Relaxed structures: Fm-3m Ir2P(111) on P63/mmc Co(0001)

3 cells of Ir2P(111) on 7 of Co(0001), with [11-2] along [5-4-10]; the film is strained by −3.7% and −3.7% in the plane and +5.9% along its normal. The learned potential PET-MAD placed the film on the substrate, for up to three pairs of terminations. DFT then relaxed up to 6 Å on each side of the interface, with the rest of the substrate held and the rest of the film rigid, and the same atoms of each slab alone.

The interface (42 Co, 24 Ir and 12 P atoms), relaxed in r2SCAN+rVV10:
78
Lattice="-1.2331 6.4075 0 -4.9325 -4.2717 0 0 0 38.4" pbc="T T F"
Co -4.933 -2.848 7.236
Co -3.699 -0.712 7.236
Co -1.233 -0.712 7.236
Co -4.933 1.424 7.236
Co -2.466 1.424 7.236
Co -3.699 3.56 7.236
Co -1.233 3.56 7.236
Co -4.933 -1.424 9.237
Co -2.466 -1.424 9.237
Co -3.699 0.712 9.237
Co -1.233 0.712 9.237
Co -4.933 2.848 9.237
Co -2.466 2.848 9.237
Co -1.233 4.984 9.237
Co -4.933 -2.848 11.239
Co -3.699 -0.712 11.239
Co -1.233 -0.712 11.239
Co -4.933 1.424 11.239
Co -2.466 1.424 11.239
Co -3.699 3.56 11.239
Co -1.233 3.56 11.239
Co -4.932 -1.426 13.187
Co -2.451 -1.439 13.213
Co -3.707 0.714 13.202
Co -1.252 0.704 13.211
Co -4.923 2.85 13.203
Co -2.467 2.837 13.203
Co -1.23 5.002 13.211
Co -4.943 -2.899 15.187
Co -3.666 -0.692 15.19
Co -1.28 3.582 15.183
Co -4.928 1.415 15.301
Co -2.478 1.434 15.299
Co -3.722 3.552 15.302
Co -1.244 -0.716 15.359
Co -4.943 -1.427 16.937
Co -2.439 2.855 17.241
Co -2.543 -1.449 17.319
Co -3.721 0.674 17.261
Co -1.225 0.779 17.294
Co -4.97 2.865 17.253
Co -1.194 4.931 17.293
Ir -4.908 -1.403 19.298
Ir -1.212 -0.695 19.358
Ir -3.68 2.157 19.356
P -2.85 -2.108 20.239
P -5.331 0.733 20.237
P -1.622 1.433 20.235
Ir -4.495 -3.526 21.072
Ir -3.281 0.019 21.075
Ir -2.023 3.564 21.073
Ir -2.851 -2.114 22.745
Ir -5.33 0.736 22.745
Ir -1.624 1.437 22.747
P -4.5 -3.538 23.629
P -3.271 0.02 23.627
P -2.034 3.576 23.628
Ir -4.912 -1.404 24.467
Ir -1.214 -0.693 24.471
Ir -3.68 2.155 24.468
Ir -4.508 -3.538 26.154
Ir -3.275 0.021 26.154
Ir -2.042 3.581 26.154
P -4.918 -1.402 27.014
P -1.219 -0.69 27.014
P -3.685 2.158 27.014
Ir -2.863 -2.115 27.883
Ir -5.329 0.733 27.883
Ir -1.63 1.445 27.883
Ir -4.916 -1.403 29.507
Ir -1.217 -0.691 29.507
Ir -3.683 2.156 29.507
P -2.861 -2.116 30.465
P -5.327 0.732 30.465
P -1.627 1.444 30.465
Ir -4.505 -3.541 31.215
Ir -3.272 0.019 31.215
Ir -2.039 3.579 31.215

The strained slab of Fm-3m Ir2P(111) alone (24 Ir and 12 P atoms), relaxed in r2SCAN+rVV10:
36
Lattice="-1.2331 6.4075 0 -4.9325 -4.2717 0 0 0 25.6" pbc="T T F"
Ir -4.908 -1.41 6.913
Ir -1.208 -0.698 6.913
Ir -3.674 2.15 6.913
P -2.855 -2.121 7.7
P -5.321 0.727 7.7
P -1.622 1.439 7.7
Ir -4.498 -3.545 8.564
Ir -3.265 0.014 8.564
Ir -2.031 3.574 8.564
Ir -2.851 -2.122 10.213
Ir -5.317 0.725 10.213
Ir -1.618 1.437 10.213
P -4.494 -3.547 11.111
P -3.261 0.013 11.111
P -2.028 3.573 11.111
Ir -4.905 -1.411 11.942
Ir -1.206 -0.699 11.942
Ir -3.672 2.149 11.942
Ir -4.508 -3.542 13.63
Ir -3.275 0.018 13.63
Ir -2.042 3.578 13.63
P -4.918 -1.405 14.49
P -1.219 -0.693 14.49
P -3.685 2.154 14.49
Ir -2.863 -2.119 15.359
Ir -5.329 0.729 15.359
Ir -1.629 1.441 15.359
Ir -4.916 -1.407 16.983
Ir -1.217 -0.695 16.983
Ir -3.683 2.153 16.983
P -2.861 -2.119 17.941
P -5.327 0.728 17.941
P -1.627 1.44 17.941
Ir -4.505 -3.544 18.692
Ir -3.272 0.015 18.692
Ir -2.039 3.575 18.692
